Relaxed structures from a DFT study of one Bi atom on free-standing monolayer 1H-MoS2 with a 21.8° tilt boundary of pentagons and heptagons, with S-S bonds

They can include metastable forms and reference structures, such as a clean host or a free molecule. Learned potentials proposed many of the starting structures, and made any amorphous part.

A slab (BiMo40S80, net moment 1 μB), relaxed in r2SCAN+rVV10:
121
Lattice="16.932 0 0 0 20.971 0 0 0 17" pbc="T T F"
S 15.127 1.02 5.706
S 6.645 1.057 5.711
S 13.915 9.041 5.73
S 5.449 9.055 5.729
S 5.435 11.934 5.729
S 13.896 11.922 5.731
S 4.169 17.922 5.747
S 12.621 17.899 5.75
S 6.613 19.927 5.717
S 15.053 19.895 5.691
S 3.721 0.034 5.763
S 12.175 0.005 5.765
S 1.26 1.844 5.82
S 9.698 1.793 5.83
S 4.215 3.086 5.757
S 12.676 3.057 5.752
S 7.278 4.036 5.788
S 15.748 4.01 5.795
S 1.8 5.045 5.784
S 10.266 5.021 5.786
S 4.81 6.087 5.798
S 13.277 6.065 5.796
S 7.918 7.191 5.812
S 16.38 7.183 5.812
S 2.354 8.22 5.764
S 10.822 8.207 5.761
S 8.386 10.49 5.831
S 16.85 10.486 5.832
S 2.338 12.769 5.765
S 10.798 12.759 5.764
S 7.89 13.791 5.812
S 16.357 13.781 5.814
S 4.776 14.907 5.8
S 13.23 14.887 5.799
S 1.764 15.957 5.779
S 10.225 15.953 5.788
S 7.237 16.945 5.785
S 15.679 16.907 5.766
S 9.664 19.204 5.837
S 1.176 19.244 5.882
Mo 10.43 0.018 7.344
Mo 1.985 0.121 7.345
Mo 4.824 1.433 7.349
Mo 13.293 1.406 7.341
Mo 7.907 2.308 7.346
Mo 16.398 2.271 7.342
Mo 2.429 3.329 7.35
Mo 10.889 3.289 7.344
Mo 5.444 4.388 7.347
Mo 13.906 4.362 7.343
Mo 0.023 5.415 7.345
Mo 8.491 5.42 7.344
Mo 2.977 6.426 7.345
Mo 11.445 6.409 7.343
Mo 6.085 7.406 7.344
Mo 14.549 7.39 7.343
Mo 0.594 8.674 7.344
Mo 9.067 8.676 7.343
Mo 3.744 9.335 7.343
Mo 12.208 9.324 7.342
Mo 6.478 10.496 7.343
Mo 14.942 10.486 7.344
Mo 12.191 11.639 7.345
Mo 3.734 11.653 7.343
Mo 0.583 12.299 7.344
Mo 9.044 12.304 7.344
Mo 6.059 13.585 7.344
Mo 14.521 13.574 7.345
Mo 2.943 14.568 7.345
Mo 11.403 14.556 7.345
Mo 8.451 15.562 7.345
Mo 16.919 15.559 7.342
Mo 5.4 16.612 7.346
Mo 13.852 16.588 7.346
Mo 2.398 17.677 7.334
Mo 10.844 17.687 7.345
Mo 16.27 18.611 7.326
Mo 7.868 18.666 7.346
Mo 13.244 19.544 7.341
Mo 4.782 19.567 7.347
S 1.175 19.234 8.767
S 3.722 0.036 8.931
S 12.176 0.006 8.919
S 1.255 1.847 8.872
S 9.7 1.794 8.858
S 4.218 3.09 8.939
S 12.677 3.055 8.933
S 7.28 4.037 8.903
S 15.747 4.008 8.892
S 1.799 5.049 8.908
S 10.267 5.022 8.901
S 4.81 6.089 8.892
S 13.277 6.065 8.889
S 7.918 7.192 8.875
S 16.379 7.184 8.876
S 2.354 8.223 8.924
S 10.823 8.207 8.923
S 8.385 10.489 8.856
S 16.849 10.486 8.856
S 2.338 12.766 8.923
S 10.797 12.759 8.926
S 7.89 13.79 8.876
S 16.358 13.783 8.873
S 4.777 14.904 8.888
S 13.23 14.886 8.892
S 1.764 15.961 8.898
S 10.225 15.953 8.902
S 7.238 16.945 8.905
S 15.689 16.917 8.913
S 4.165 17.918 8.937
S 12.621 17.902 8.938
S 9.665 19.206 8.853
S 15.127 1.015 8.973
S 6.649 1.056 8.981
S 13.913 9.041 8.955
S 5.449 9.055 8.957
S 5.435 11.933 8.958
S 13.897 11.921 8.958
S 6.615 19.925 8.977
S 15.058 19.888 8.98
Bi 1.211 19.015 11.308

A slab (BiMo40S80, net moment 3 μB), relaxed in r2SCAN+rVV10:
121
Lattice="16.932 0 0 0 20.971 0 0 0 17" pbc="T T F"
S 6.64 1.034 5.705
S 15.104 1.036 5.677
S 4.202 3.051 5.744
S 12.657 3.053 5.733
S 2.362 8.199 5.745
S 5.457 9.033 5.715
S 13.92 9.031 5.713
S 5.455 11.916 5.717
S 13.919 11.913 5.715
S 2.359 12.751 5.75
S 6.637 19.906 5.707
S 15.105 19.905 5.712
S 1.251 1.765 5.819
S 9.693 1.76 5.827
S 7.268 4.012 5.777
S 15.745 4.022 5.767
S 1.802 5.013 5.77
S 10.254 4.999 5.775
S 4.809 6.061 5.783
S 13.271 6.057 5.782
S 7.917 7.17 5.799
S 16.388 7.176 5.794
S 10.825 8.188 5.75
S 8.399 10.473 5.818
S 16.866 10.475 5.816
S 10.824 12.753 5.754
S 7.915 13.777 5.802
S 16.383 13.775 5.801
S 4.804 14.888 5.789
S 13.268 14.885 5.789
S 1.796 15.94 5.781
S 10.255 15.945 5.78
S 7.264 16.932 5.781
S 15.735 16.929 5.784
S 4.195 17.896 5.75
S 12.663 17.892 5.752
S 1.227 19.179 5.839
S 9.691 19.183 5.832
S 12.19 20.942 5.759
S 3.724 20.956 5.766
Mo 4.815 1.405 7.34
Mo 13.276 1.403 7.32
Mo 7.898 2.289 7.338
Mo 16.385 2.295 7.318
Mo 2.418 3.283 7.334
Mo 10.875 3.269 7.334
Mo 5.432 4.36 7.334
Mo 13.901 4.354 7.324
Mo 0.028 5.41 7.326
Mo 8.48 5.398 7.333
Mo 2.979 6.404 7.329
Mo 11.44 6.387 7.33
Mo 6.085 7.383 7.329
Mo 14.554 7.378 7.326
Mo 0.608 8.661 7.326
Mo 9.068 8.657 7.329
Mo 3.749 9.318 7.327
Mo 12.217 9.308 7.326
Mo 6.491 10.473 7.329
Mo 14.957 10.471 7.327
Mo 3.749 11.631 7.329
Mo 12.217 11.631 7.329
Mo 0.604 12.287 7.33
Mo 9.065 12.287 7.331
Mo 6.083 13.564 7.333
Mo 14.55 13.563 7.332
Mo 2.974 14.544 7.336
Mo 11.436 14.552 7.334
Mo 0.021 15.541 7.337
Mo 8.479 15.547 7.337
Mo 5.428 16.588 7.34
Mo 13.895 16.582 7.339
Mo 2.416 17.669 7.344
Mo 10.875 17.673 7.341
Mo 7.896 18.653 7.342
Mo 4.813 19.54 7.344
Mo 13.282 19.535 7.346
Mo 1.979 20.966 7.345
Mo 10.449 20.958 7.344
Mo 16.367 18.64 7.354
S 15.129 0.968 8.839
S 1.239 1.782 8.848
S 8.398 10.472 8.842
S 16.865 10.472 8.839
S 9.693 1.767 8.85
S 12.672 3.048 8.916
S 4.201 3.058 8.927
S 7.267 4.017 8.893
S 15.744 4.013 8.874
S 1.8 5.019 8.888
S 10.256 5.004 8.889
S 4.808 6.065 8.878
S 13.274 6.057 8.872
S 7.917 7.174 8.862
S 16.387 7.178 8.858
S 2.361 8.202 8.909
S 10.827 8.19 8.906
S 5.455 9.034 8.942
S 13.921 9.029 8.939
S 5.454 11.912 8.943
S 13.919 11.908 8.943
S 2.358 12.744 8.913
S 10.824 12.748 8.909
S 7.915 13.772 8.865
S 16.382 13.767 8.864
S 4.804 14.881 8.883
S 13.267 14.878 8.88
S 1.796 15.931 8.896
S 10.254 15.938 8.894
S 7.266 16.927 8.898
S 15.733 16.908 8.904
S 4.198 17.892 8.936
S 12.657 17.884 8.933
S 1.233 19.174 8.858
S 9.691 19.179 8.853
S 3.726 20.961 8.922
S 12.197 20.957 8.919
S 6.641 1.037 8.974
S 15.103 19.816 9.023
S 6.64 19.907 8.978
Bi 14.942 1.768 11.323

A slab (BiMo40S80, net moment 1 μB), relaxed in r2SCAN+rVV10:
121
Lattice="16.932 0 0 0 20.971 0 0 0 17" pbc="T T F"
S 6.621 1.032 5.716
S 15.061 1.065 5.691
S 4.177 3.038 5.747
S 5.443 9.025 5.728
S 13.904 9.036 5.731
S 5.457 11.904 5.727
S 13.922 11.918 5.729
S 12.683 17.903 5.75
S 6.652 19.902 5.709
S 15.134 19.94 5.704
S 9.672 1.756 5.836
S 12.629 3.06 5.75
S 7.245 4.014 5.786
S 15.687 4.052 5.767
S 1.772 5.002 5.78
S 10.233 5.006 5.789
S 4.784 6.052 5.8
S 13.238 6.072 5.799
S 7.898 7.168 5.812
S 16.365 7.178 5.815
S 2.346 8.19 5.765
S 10.806 8.2 5.764
S 8.393 10.469 5.83
S 16.857 10.473 5.831
S 2.361 12.739 5.761
S 10.83 12.752 5.759
S 7.925 13.768 5.81
S 16.388 13.776 5.81
S 4.817 14.873 5.796
S 13.284 14.894 5.794
S 1.807 15.914 5.782
S 10.274 15.938 5.784
S 7.286 16.923 5.785
S 15.756 16.95 5.792
S 4.223 17.873 5.755
S 1.268 19.116 5.817
S 9.705 19.167 5.829
S 3.728 20.926 5.762
S 12.182 20.955 5.764
S 1.184 1.716 5.882
Mo 4.79 1.393 7.347
Mo 13.252 1.415 7.341
Mo 7.876 2.293 7.346
Mo 16.278 2.348 7.327
Mo 2.406 3.282 7.335
Mo 10.852 3.272 7.345
Mo 5.408 4.348 7.346
Mo 13.86 4.372 7.347
Mo 8.459 5.398 7.345
Mo 16.927 5.4 7.342
Mo 2.951 6.391 7.345
Mo 11.411 6.403 7.346
Mo 6.067 7.374 7.344
Mo 14.529 7.386 7.345
Mo 0.591 8.66 7.344
Mo 9.052 8.655 7.344
Mo 3.742 9.306 7.343
Mo 12.199 9.32 7.344
Mo 6.486 10.464 7.342
Mo 14.95 10.473 7.343
Mo 3.752 11.625 7.341
Mo 12.215 11.636 7.341
Mo 0.601 12.285 7.342
Mo 9.074 12.284 7.341
Mo 6.093 13.553 7.342
Mo 14.556 13.569 7.341
Mo 2.984 14.534 7.343
Mo 11.452 14.551 7.341
Mo 0.03 15.545 7.342
Mo 8.498 15.539 7.342
Mo 5.451 16.571 7.344
Mo 13.913 16.598 7.34
Mo 2.436 17.631 7.347
Mo 10.896 17.67 7.341
Mo 7.914 18.652 7.343
Mo 16.406 18.688 7.339
Mo 4.831 19.526 7.347
Mo 13.3 19.553 7.339
Mo 1.992 20.838 7.344
Mo 10.437 20.942 7.343
S 1.183 1.725 8.768
S 9.673 1.753 8.853
S 4.173 3.041 8.937
S 12.629 3.057 8.938
S 7.246 4.014 8.905
S 15.696 4.042 8.913
S 1.772 4.999 8.899
S 10.232 5.006 8.902
S 4.786 6.056 8.889
S 13.238 6.073 8.892
S 7.898 7.169 8.876
S 16.366 7.176 8.873
S 2.346 8.193 8.923
S 10.805 8.201 8.925
S 8.393 10.471 8.854
S 16.857 10.474 8.855
S 2.361 12.737 8.922
S 10.83 12.753 8.922
S 7.925 13.767 8.873
S 16.387 13.776 8.874
S 4.818 14.87 8.889
S 13.284 14.895 8.887
S 1.806 15.91 8.906
S 10.275 15.938 8.898
S 7.287 16.922 8.901
S 15.754 16.952 8.889
S 4.225 17.869 8.937
S 12.684 17.904 8.93
S 1.262 19.111 8.87
S 9.707 19.165 8.856
S 3.73 20.923 8.93
S 12.184 20.953 8.918
S 6.622 1.034 8.976
S 15.065 1.07 8.98
S 5.443 9.027 8.957
S 13.905 9.038 8.957
S 5.456 11.905 8.956
S 13.921 11.919 8.954
S 6.656 19.902 8.979
S 15.135 19.943 8.971
Bi 1.224 1.941 11.309

A slab (BiMo40S80, net moment 1 μB), relaxed in r2SCAN+rVV10:
121
Lattice="16.932 0 0 0 20.971 0 0 0 17" pbc="T T F"
S 6.586 1.013 5.691
S 15.035 1.067 5.695
S 5.449 9.019 5.737
S 13.905 9.038 5.737
S 5.461 11.906 5.735
S 13.922 11.917 5.734
S 6.607 19.907 5.682
S 15.109 19.942 5.71
S 9.667 1.779 5.821
S 4.161 3.029 5.754
S 12.625 3.065 5.755
S 7.248 3.962 5.808
S 15.68 4.057 5.774
S 1.768 4.996 5.786
S 10.23 5.003 5.79
S 4.792 6.037 5.81
S 13.237 6.075 5.806
S 7.9 7.146 5.818
S 16.368 7.179 5.819
S 2.354 8.179 5.776
S 10.807 8.193 5.774
S 8.399 10.468 5.84
S 16.862 10.473 5.839
S 2.367 12.745 5.772
S 10.832 12.761 5.77
S 7.926 13.786 5.814
S 16.387 13.777 5.813
S 4.822 14.883 5.804
S 13.283 14.895 5.8
S 1.8 15.917 5.786
S 10.269 15.947 5.786
S 15.746 16.948 5.799
S 7.282 16.966 5.803
S 4.202 17.878 5.76
S 12.674 17.905 5.754
S 1.241 19.115 5.822
S 9.689 19.156 5.817
S 3.693 20.926 5.772
S 12.141 20.958 5.785
S 1.157 1.714 5.887
Mo 13.231 1.419 7.346
Mo 16.255 2.349 7.333
Mo 2.388 3.274 7.342
Mo 16.927 5.401 7.35
Mo 3.75 9.298 7.35
Mo 6.492 10.463 7.348
Mo 14.952 10.474 7.349
Mo 3.759 11.628 7.348
Mo 12.221 11.643 7.347
Mo 0.602 12.29 7.348
Mo 9.072 12.296 7.347
Mo 6.097 13.564 7.347
Mo 14.556 13.573 7.347
Mo 2.986 14.547 7.349
Mo 11.451 14.567 7.346
Mo 0.026 15.544 7.348
Mo 8.497 15.565 7.347
Mo 5.442 16.591 7.35
Mo 13.903 16.599 7.346
Mo 10.884 17.68 7.346
Mo 7.931 18.714 7.348
Mo 16.383 18.69 7.346
Mo 13.278 19.553 7.345
Mo 10.361 20.953 7.348
Mo 4.772 1.383 7.353
Mo 7.906 2.215 7.351
Mo 10.845 3.272 7.351
Mo 5.404 4.322 7.352
Mo 13.854 4.375 7.353
Mo 8.461 5.371 7.352
Mo 2.956 6.373 7.353
Mo 11.409 6.391 7.352
Mo 6.073 7.359 7.351
Mo 14.532 7.384 7.352
Mo 9.049 8.643 7.35
Mo 0.595 8.656 7.351
Mo 12.205 9.313 7.35
Mo 2.416 17.635 7.354
Mo 4.805 19.531 7.353
Mo 1.959 20.836 7.351
S 1.154 1.727 8.778
S 9.668 1.776 8.878
S 4.158 3.032 8.944
S 12.624 3.06 8.945
S 7.25 3.961 8.895
S 15.689 4.045 8.92
S 1.767 4.993 8.908
S 10.23 5.002 8.913
S 4.795 6.04 8.893
S 13.237 6.075 8.898
S 7.9 7.147 8.884
S 16.368 7.177 8.883
S 2.354 8.183 8.927
S 10.807 8.195 8.928
S 8.399 10.47 8.857
S 16.861 10.475 8.86
S 2.367 12.744 8.924
S 10.832 12.762 8.923
S 7.927 13.786 8.88
S 16.386 13.777 8.882
S 4.822 14.881 8.892
S 13.282 14.896 8.893
S 1.798 15.912 8.914
S 10.27 15.947 8.907
S 15.743 16.95 8.895
S 7.284 16.964 8.893
S 4.205 17.873 8.944
S 12.675 17.905 8.937
S 1.235 19.11 8.879
S 9.691 19.154 8.877
S 3.694 20.923 8.934
S 12.142 20.955 8.907
S 6.588 1.013 9.013
S 15.039 1.072 8.987
S 5.45 9.022 8.962
S 13.905 9.041 8.964
S 5.461 11.907 8.96
S 13.921 11.919 8.961
S 6.612 19.907 9.019
S 15.108 19.945 8.978
Bi 1.178 1.963 11.318

A slab (BiMo40S80, net moment 1 μB), relaxed in r2SCAN+rVV10:
121
Lattice="16.932 0 0 0 20.971 0 0 0 17" pbc="T T F"
S 2.376 8.185 5.91
S 10.817 8.173 5.934
S 5.476 9.027 5.88
S 13.91 9.032 5.866
S 5.475 11.942 5.879
S 13.91 11.938 5.865
S 2.376 12.785 5.909
S 10.817 12.797 5.933
S 1.82 4.988 6.025
S 10.252 4.972 6.041
S 4.822 6.035 6.011
S 13.261 6.034 6.015
S 7.923 7.151 6.007
S 16.386 7.189 5.97
S 8.409 10.485 5.988
S 16.866 10.485 5.953
S 7.923 13.819 6.006
S 16.385 13.781 5.969
S 4.821 14.935 6.01
S 13.26 14.936 6.014
S 1.819 15.982 6.023
S 10.251 15.999 6.039
S 6.612 19.925 6.05
S 6.614 1.044 6.05
S 4.185 3.03 6.069
S 12.668 3.01 6.114
S 7.268 3.986 6.066
S 15.737 4.009 6.098
S 7.267 16.984 6.065
S 15.736 16.961 6.095
S 4.184 17.94 6.067
S 12.667 17.962 6.112
S 3.673 0 6.154
S 12.219 0.001 6.208
S 15.094 1.039 6.179
S 9.697 1.735 6.187
S 1.196 1.768 6.235
S 1.195 19.204 6.234
S 9.695 19.238 6.187
S 15.093 19.93 6.176
Mo 2.99 6.429 7.542
Mo 6.09 7.397 7.526
Mo 14.55 7.409 7.508
Mo 0.613 8.691 7.478
Mo 9.065 8.672 7.512
Mo 3.756 9.331 7.475
Mo 12.212 9.325 7.482
Mo 6.497 10.485 7.49
Mo 14.953 10.485 7.467
Mo 3.756 11.639 7.475
Mo 12.211 11.646 7.482
Mo 0.613 12.28 7.477
Mo 9.065 12.298 7.511
Mo 6.09 13.573 7.525
Mo 14.549 13.562 7.507
Mo 2.99 14.542 7.541
Mo 5.433 4.373 7.614
Mo 13.894 4.408 7.635
Mo 8.477 5.414 7.585
Mo 0.045 5.483 7.552
Mo 11.431 6.412 7.555
Mo 11.43 14.559 7.554
Mo 0.044 15.488 7.551
Mo 8.476 15.557 7.584
Mo 5.432 16.597 7.613
Mo 13.893 16.563 7.633
Mo 4.8 1.42 7.697
Mo 7.892 2.299 7.673
Mo 2.419 3.314 7.666
Mo 10.86 3.295 7.659
Mo 2.418 17.657 7.665
Mo 10.859 17.677 7.658
Mo 7.89 18.669 7.672
Mo 4.798 19.55 7.697
Mo 1.942 0.001 7.754
Mo 10.45 0.002 7.75
Mo 13.271 1.428 7.788
Mo 16.383 2.396 7.77
Mo 16.382 18.574 7.768
Mo 13.27 19.543 7.787
S 16.39 7.268 9.043
S 8.39 10.486 9.016
S 16.858 10.486 8.985
S 16.389 13.703 9.042
S 1.805 5.11 9.143
S 4.811 6.121 9.107
S 13.262 6.15 9.109
S 7.912 7.22 9.072
S 10.824 8.246 9.092
S 2.364 8.26 9.076
S 5.449 9.064 9.108
S 13.915 9.071 9.097
S 5.448 11.906 9.107
S 13.914 11.9 9.096
S 2.363 12.711 9.076
S 10.824 12.725 9.091
S 7.912 13.751 9.071
S 4.81 14.849 9.105
S 13.261 14.821 9.108
S 1.804 15.86 9.142
S 9.68 1.816 9.208
S 7.265 4.066 9.181
S 15.768 4.245 9.174
S 10.244 5.074 9.157
S 10.243 15.897 9.156
S 15.766 16.725 9.172
S 7.264 16.903 9.18
S 1.247 19.118 9.249
S 9.678 19.156 9.207
S 3.725 0 9.295
S 6.639 1.053 9.316
S 1.249 1.853 9.251
S 4.21 3.113 9.252
S 12.62 3.162 9.271
S 12.619 17.809 9.269
S 4.208 17.857 9.251
S 6.637 19.915 9.316
S 12.187 0 9.365
S 15.058 1.503 9.488
S 15.059 19.472 9.481
Bi 16.213 -0.002 11.135
